Relaxed structures from a DFT study of an O vacancy near the interface of amorphous Al2O3 on amorphous InGa3Zn2O8

They can include metastable forms and reference structures, such as a clean host or a free molecule. Learned potentials proposed many of the starting structures, and made any amorphous part.

A periodic cell (Al104Ga60In20O315Zn40), relaxed in HSE06:
539
Lattice="11 11 0 -11 11 0 0 0 25.3497" pbc="T T T"
Ga -2.635 3.945 0.221
O -3.141 9.357 0.223
O 7.857 9.357 0.218
Ga -2.638 14.932 0.214
O 0.269 9.895 0.272
O 0.266 20.894 0.27
In 2.524 3.897 0.4
In 2.521 14.894 0.396
O -5.396 7.187 0.708
O 5.602 7.192 0.698
Zn -3.475 11.301 0.695
Zn 7.52 11.298 0.697
Zn -7.423 11.684 0.671
Zn 3.573 11.685 0.666
Ga -1.424 9.081 0.925
Ga -5.465 16.24 0.94
Ga 5.533 16.236 0.946
Ga -1.428 20.079 0.921
Ga 3.438 7.334 0.973
Ga 3.426 18.329 0.982
O -2.061 5.498 1.147
O 3.679 5.465 1.115
O -2.066 16.489 1.138
O 3.676 16.462 1.113
In -0.029 6.19 1.235
O 1.509 7.714 1.169
O -5.221 14.186 1.194
O 5.777 14.183 1.195
In -0.035 17.183 1.227
O 1.5 18.709 1.171
O -2.026 2.866 1.596
O -2.022 13.859 1.592
Zn -0.073 13.878 1.649
O 0.326 0.99 1.73
Zn -0.076 2.879 1.657
O -7.731 10.124 1.744
O 3.269 10.129 1.745
O 0.331 11.99 1.725
O -8.042 13.307 1.673
O 2.957 13.306 1.671
Zn -9.573 9.687 1.881
Zn 1.429 9.688 1.884
O -2.028 10.539 2.14
O 8.969 10.536 2.14
O -4.725 11.355 2.192
O 6.275 11.356 2.197
O 0.727 4.486 2.347
O -1.127 7.801 2.331
O 0.731 15.483 2.339
O -1.133 18.794 2.321
Ga -4.96 13.1 2.611
Ga 6.043 13.102 2.615
O -7.08 7.817 2.747
O 3.924 7.822 2.743
O -5.021 5.515 2.781
Zn -2.701 6.42 2.772
O -5.019 16.52 2.776
Zn -2.708 17.415 2.761
O -3.762 8.004 3.099
O 7.239 8.006 3.097
Ga -0.718 11.386 3.126
Ga 10.277 11.383 3.131
Zn -2.322 3.682 3.275
Ga -5.397 7.293 3.309
Ga 5.604 7.296 3.313
Zn -2.32 14.676 3.27
Ga -7.161 9.887 3.454
Ga 3.84 9.89 3.454
In -3.72 10.01 3.47
In 7.28 10.011 3.474
Ga -8.179 13.028 3.458
Ga 2.821 13.028 3.457
O 0.369 9.845 3.592
O 0.366 20.84 3.586
O 0.943 6.741 3.896
O -3.723 13.449 3.933
O -6.351 13.548 3.856
O 4.649 13.55 3.857
O 7.28 13.453 3.936
Zn -6.23 15.585 3.902
Zn 4.769 15.585 3.911
O 0.944 17.735 3.889
Ga -0.295 8.089 3.968
Ga -0.298 19.082 3.956
Ga 1.254 4.831 4.079
O -8.139 11.366 4.138
O 2.861 11.367 4.141
Ga 1.255 15.826 4.075
O -0.997 1.835 4.283
O -2.313 5.246 4.309
Zn 2.801 7.144 4.285
O -0.997 12.832 4.281
O -2.315 16.243 4.297
Zn 2.797 18.142 4.295
O -5.59 9.757 4.382
O 5.41 9.757 4.385
O 1.754 2.964 4.578
O 1.755 13.965 4.575
O 3.096 5.217 4.658
O 3.096 16.216 4.665
O -8.053 8.924 5.011
O 2.948 8.924 5.01
O -2.388 10.673 4.952
O 8.617 10.678 4.951
O -5.873 7.219 5.138
O 5.124 7.22 5.139
Zn -9.412 10.345 5.111
Zn 1.591 10.344 5.121
Ga -2.698 12.519 5.204
Ga 8.301 12.524 5.209
Ga -5.525 13.463 5.561
Ga 5.472 13.462 5.564
O -5.101 15.268 5.615
O 5.905 15.266 5.623
O -0.974 19.029 5.63
O -0.961 8.036 5.651
O 0.522 4.708 5.823
O 0.518 15.706 5.819
Zn -0.298 2.914 5.866
Zn -0.302 13.914 5.868
Ga -6.397 8.849 5.957
Ga 4.602 8.852 5.96
O -4.361 12.166 6.114
O 6.635 12.161 6.106
In -3.191 4.98 6.214
In -3.197 15.981 6.199
Zn 4.799 5.869 6.416
Zn 4.81 16.868 6.417
O -2.247 2.857 6.501
In 2.438 3.869 6.516
O -2.252 13.862 6.485
In 2.432 14.876 6.523
Zn -0.247 6.344 6.601
Zn -0.257 17.346 6.588
In -1.88 9.588 6.712
In 9.116 9.583 6.705
O 0.593 10.305 6.718
O -6.953 13.451 6.742
O 4.041 13.454 6.74
O 0.583 21.306 6.702
O -6.461 10.439 6.979
O 4.535 10.444 6.982
O -3.896 9.186 7.244
O 7.096 9.186 7.233
Ga -4.696 10.823 7.371
Ga 6.304 10.825 7.373
O 0.963 2.487 7.455
O -1.812 5.729 7.473
O 1.307 7.079 7.526
O 0.955 13.486 7.455
O -1.82 16.722 7.461
O 1.326 18.071 7.482
O 3.615 5.098 7.732
O -4.686 6.021 7.656
O 3.628 16.099 7.734
O -4.697 17.014 7.653
O -6.772 8.048 7.77
O 4.221 8.05 7.771
Ga 0.856 8.776 7.818
Zn -9.505 11.611 7.779
Zn 1.503 11.622 7.781
Ga 0.858 19.763 7.785
O -2.123 11.278 8.075
O 8.875 11.271 8.095
Ga 4.446 12.932 8.448
O -0.886 8.913 8.529
Ga -6.557 12.927 8.452
In -2.957 13.217 8.47
In 8.054 13.226 8.496
O -0.887 19.845 8.46
Zn 2.874 6.703 8.723
Ga -7.134 9.784 8.654
Ga 3.87 9.786 8.657
O -4.875 12.165 8.697
O 6.13 12.175 8.691
Zn 2.885 17.717 8.69
In -4.812 7.832 8.782
In 6.176 7.829 8.773
O -8.954 9.525 8.913
O 2.055 9.525 8.94
O -7.844 11.734 8.883
O 3.158 11.743 8.89
Ga -5.556 15.836 8.943
Ga 5.459 15.841 8.948
O -3.865 4.002 9.062
O -3.884 14.987 9.058
Ga 0.384 2.759 9.226
Zn -2.209 5.148 9.249
Ga 0.371 13.75 9.234
Zn -2.227 16.13 9.232
O -1.336 3.234 9.547
O -1.358 14.214 9.514
O -5.527 9.699 9.63
O 5.482 9.708 9.625
O 0.272 0.89 9.704
O 0.273 11.879 9.711
O -6.516 14.305 9.655
O 4.501 14.308 9.654
Ga -1.381 10.922 9.773
Ga 9.606 10.968 9.801
O 1.631 14.967 9.821
O 1.611 3.967 9.873
Ga -1.507 18.923 9.912
O -6.123 6.307 9.967
O 4.845 6.3 9.958
O -3.206 7.328 9.983
Ga -1.488 7.933 9.969
O -3.218 18.31 9.959
O -0.927 17.249 10.342
O -0.917 6.253 10.377
Zn -9.061 11.047 10.369
Zn 1.95 11.054 10.381
Zn -4.703 11.24 10.566
Zn 6.305 11.255 10.559
O -2.769 11.987 10.561
O 8.228 12.036 10.571
O 2.131 17.94 10.641
O 2.12 6.918 10.676
Ga 3.088 3.353 10.848
Ga 3.092 14.359 10.829
O -1.189 9.493 11.037
O -1.184 20.49 10.975
In 0.755 16.437 11.133
In 0.735 5.413 11.227
O -8.033 9.798 11.368
O 2.987 9.804 11.377
O -8.545 12.75 11.527
O 2.461 12.768 11.538
In -1.827 2.623 11.688
In -1.861 13.568 11.658
Zn -3.152 17.321 11.747
Zn -3.157 6.336 11.764
Ga 4.439 6.366 11.766
Ga 4.449 17.388 11.764
Ga 2.214 8.282 11.947
O -0.002 14.523 11.919
Ga 2.189 19.282 11.945
O 3.572 15.68 12.04
O -0.004 3.566 12.086
O -2.792 4.476 12.149
O 3.581 4.661 12.064
O -5.663 12.01 12.081
O 5.341 12.041 12.062
O -2.754 15.457 12.13
O -4.916 6.949 12.418
O 6.083 6.915 12.394
Zn -7.317 11.155 12.547
Zn 3.723 11.144 12.55
O -0.693 1.083 12.819
Ga 1.087 1.546 12.813
Ga 1.114 12.538 12.835
Ga -1.14 20.113 12.831
Ga -1.131 9.125 12.9
O -0.675 12.116 12.875
O -2.505 18.879 12.918
O 3.518 7.454 13.008
O -2.483 7.861 12.994
O 0.65 8.35 13.05
O 3.504 18.463 12.994
O 0.612 19.297 13.034
O 0.666 5.667 13.329
O 0.623 16.637 13.255
Ga -4.794 12.86 13.422
Ga 6.21 12.882 13.405
Ga 6.746 8.242 13.538
O -9.028 11.061 13.53
O 2.02 11.086 13.547
Ga -4.24 8.265 13.569
O -2.951 13.122 13.616
O 8.049 13.126 13.613
Al 0.081 15.032 13.611
O -4.971 14.673 13.672
O 6.013 14.688 13.686
Al -3.148 4.104 13.838
O 6.563 10.042 13.773
O -4.379 10.059 13.828
Al -3.141 15.111 13.818
Zn -6.834 15.156 13.799
Zn 4.145 15.162 13.77
Al 0.163 4.075 13.852
O 1.385 2.807 14.059
O 1.323 13.869 14.06
Al 0.747 7.075 14.325
Al 0.65 18.009 14.312
O 9.744 10.029 14.419
O -1.288 10.055 14.492
O -1.445 4.033 14.611
Ga 9.463 11.949 14.576
Ga -1.543 11.984 14.628
O -1.394 15.002 14.56
O -3.459 16.629 14.749
O -3.472 5.615 14.804
Al -7.256 7.5 14.83
Al 3.815 7.487 14.848
O 4.229 16.712 15.037
O 4.281 5.69 15.085
O -5.202 7.615 15.104
O 5.791 7.631 15.085
O -7.611 9.296 15.094
O 3.413 9.294 15.109
O -5.478 12.364 15.121
O 5.532 12.375 15.105
Al -8.976 10.466 15.16
Al 2.062 10.469 15.17
O 2.155 6.795 15.291
Al 6.493 10.856 15.302
O 2.089 17.772 15.255
O -0.631 7.295 15.37
Al -4.48 10.875 15.36
O -0.707 18.2 15.409
O 3.354 3.43 15.535
O 3.324 14.437 15.515
Al -5.09 5.799 15.63
Al -2.197 6.503 15.75
Al -5.024 16.756 15.666
Al 1.515 2.514 15.833
Al 1.56 13.526 15.83
O -0.427 1.911 15.878
O 0.878 4.296 15.917
Al 2.593 5.124 15.885
O 8.083 11.396 15.891
O -0.413 12.947 15.918
Al 2.603 16.147 15.893
Al -2.35 17.484 15.912
Al -1.019 19.973 15.9
Al -1.009 9.006 15.986
O 0.728 9.659 16.045
O -2.929 11.519 15.957
O 0.7 20.629 16.045
O -2.695 8.223 16.11
O 8.301 8.305 16.079
O -8.68 11.947 16.059
O 2.352 11.965 16.052
O 0.908 15.299 16.092
Al -6.15 13.689 16.195
Al 4.839 13.701 16.171
Al -0.842 14.705 16.312
Al -1.134 3.566 16.39
O -5.22 9.801 16.518
O 5.767 9.842 16.521
O -5.027 15.077 16.5
O 5.869 15.129 16.478
Al -4.369 8.215 16.749
Al 6.638 8.278 16.728
Al -6.886 9.363 16.729
Al 4.115 9.359 16.752
O -1.945 5.185 16.943
O -2.045 15.955 16.899
O -2.831 2.876 16.968
O -6.893 7.649 17.001
O 4.129 7.651 17.038
O -4.127 17.482 17.079
O -4.25 6.369 17.181
Al -3.613 4.425 17.365
Al 8.06 12.208 17.472
Al -3.543 14.893 17.495
O 2.673 5.301 17.629
O -8.051 10.183 17.64
O 2.955 10.204 17.645
Al -3.026 12.335 17.572
O 2.732 16.311 17.634
O -6.609 12.935 17.68
O 4.408 12.95 17.666
O 1.638 2.566 17.78
Al 1.212 9.626 17.776
O 1.651 13.555 17.798
Al 1.195 20.607 17.784
Al -8.236 12.013 17.921
Al 2.779 12.031 17.927
O -0.728 9.123 18.091
O -0.581 3.475 18.201
Al 2.946 6.978 18.152
O 1.486 7.96 18.235
O -0.635 14.434 18.18
Al 2.972 17.987 18.165
O 1.496 18.934 18.225
O -0.695 20.109 18.153
Al 1.277 4.34 18.328
O 6.64 11.62 18.338
Al 1.326 15.341 18.3
O -4.417 11.541 18.364
Al 0.024 1.806 18.534
O -4.084 8.517 18.48
O 6.931 8.544 18.47
O -1.567 11.824 18.485
O 9.466 11.812 18.471
Al 0.001 12.795 18.517
O 0.204 16.697 18.54
O 0.213 5.737 18.589
O -10.006 11.214 18.582
O 0.979 11.211 18.578
Al -3.662 6.824 18.94
Al -1.452 16.02 18.928
Al -3.671 17.797 18.855
O -1.915 17.82 18.946
Al -0.155 18.411 18.922
Al -1.441 5.067 18.952
Al -0.159 7.44 18.953
O -3.401 4.786 19.087
O -1.914 6.87 19.082
O -3.419 15.75 19.065
Al -5.779 12.517 19.226
Al 5.241 12.55 19.213
Al -1.464 10.259 19.332
Al 9.561 10.251 19.349
Al -4.542 10.029 19.418
Al 6.477 10.059 19.394
O 4.812 9.361 19.64
O -6.203 9.34 19.659
O -7.519 11.911 19.677
O 3.503 11.934 19.666
O 3.549 6.803 19.78
O 3.559 17.802 19.795
O 6.051 6.43 20.042
O 1.964 4.253 20.068
O -4.948 6.434 20.105
O -4.963 13.895 20.136
O 6.057 13.91 20.137
O 1.97 15.256 20.058
O 0.569 1.9 20.248
O -2.944 10.069 20.23
O 8.065 10.085 20.225
O 0.559 12.899 20.237
Al -9.918 11.153 20.476
Al 1.064 11.154 20.468
Al -4.769 15.693 20.505
Al 6.234 15.695 20.531
Al -6.005 7.825 20.647
Al 5.007 7.83 20.612
O -8.824 9.728 20.588
O 2.185 9.748 20.584
O 5.817 11.462 20.626
O 0.26 18.47 20.649
O -1.13 4.707 20.677
O 0.278 7.499 20.671
Al -7.143 10.449 20.689
Al 3.864 10.463 20.671
O -5.205 11.45 20.661
O -1.144 15.71 20.662
Al 3.027 5.496 20.817
O -0.476 10.321 20.761
Al 3.028 16.493 20.824
O -0.468 21.338 20.78
Al 1.392 3.039 21.242
Al 1.389 14.037 21.226
O 4.453 4.599 21.384
O 4.451 15.592 21.393
Al 0.132 5.832 21.529
Al 1.817 8.152 21.524
Al -4.348 12.814 21.487
Al 6.666 12.815 21.482
Al 0.124 16.819 21.522
Al 1.803 19.141 21.523
O -4.662 8.6 21.597
O 6.348 8.582 21.582
O 1.889 6.255 21.923
O -7.329 8.209 21.886
O 3.683 8.213 21.866
Al -3.301 9.576 21.894
Al 7.698 9.571 21.882
O 1.88 17.252 21.92
O -3.73 4.876 22.037
O -2.672 13.347 21.974
O 8.338 13.348 21.981
O -3.739 15.882 22.02
Al -2.041 4.219 22.147
Al -2.054 15.217 22.136
O 2.759 13.447 22.244
O -9.901 11.401 22.272
O 1.086 11.402 22.262
O -8.233 13.451 22.252
O 0.497 3.985 22.393
O 0.491 14.986 22.376
O -7.011 10.926 22.492
O 3.997 10.937 22.474
Al -0.29 10.175 22.579
Al -0.287 21.18 22.588
O -1.814 9.057 22.717
Al -6.784 14.387 22.653
Al 4.214 14.373 22.653
O -1.816 20.056 22.712
O -1.13 6.04 22.763
O 7.193 11.097 22.845
O -5.298 13.45 22.849
O 5.703 13.439 22.843
O -1.138 17.033 22.757
O -3.803 11.097 22.859
O 0.901 8.829 23.029
Al -8.437 11.827 23.044
Al 2.557 11.82 23.029
O 0.891 19.818 23.027
Al -4.353 5.772 23.44
O -5.918 6.409 23.419
O 5.078 6.404 23.415
Al -4.355 16.772 23.43
Al -1.674 7.476 23.544
Al -6.715 7.925 23.483
Al 4.288 7.924 23.466
Al -5.541 10.814 23.515
Al 5.459 10.818 23.51
Al -2.479 12.362 23.461
Al 8.519 12.354 23.462
Al -1.676 18.474 23.537
O -1.682 3.785 23.944
O -0.977 11.478 23.864
O 10.025 11.476 23.868
O -1.685 14.774 23.932
O -3.346 7.114 24.028
O -3.348 18.113 24.021
Al 0.083 3.971 24.066
O -5.541 9.152 24.138
O 5.462 9.153 24.122
Al 0.081 14.968 24.053
O -6.898 14.484 24.413
O 4.103 14.475 24.411
O 2.961 8.032 24.626
O 2.955 19.03 24.635
O -8.858 11.559 24.695
O 2.142 11.553 24.683
O -4.311 4.591 24.829
Al 1.125 8.394 24.772
Al -5.241 13.591 24.765
Al 5.761 13.585 24.767
O -4.312 15.591 24.821
Al 1.119 19.389 24.772
O -5.834 11.862 24.902
O 5.166 11.858 24.902
O -3.423 12.909 24.865
O 7.577 12.902 24.864
O 0.965 5.15 25.013
O -0.661 7.705 24.986
Al 6.645 8.193 25.042
O 0.961 16.147 25.002
O -0.666 18.702 24.981
O 0.553 2.596 25.066
Al -4.354 8.191 25.052
O 0.556 13.595 25.056
Al 0.431 0.754 25.217
Al 0.432 11.751 25.21
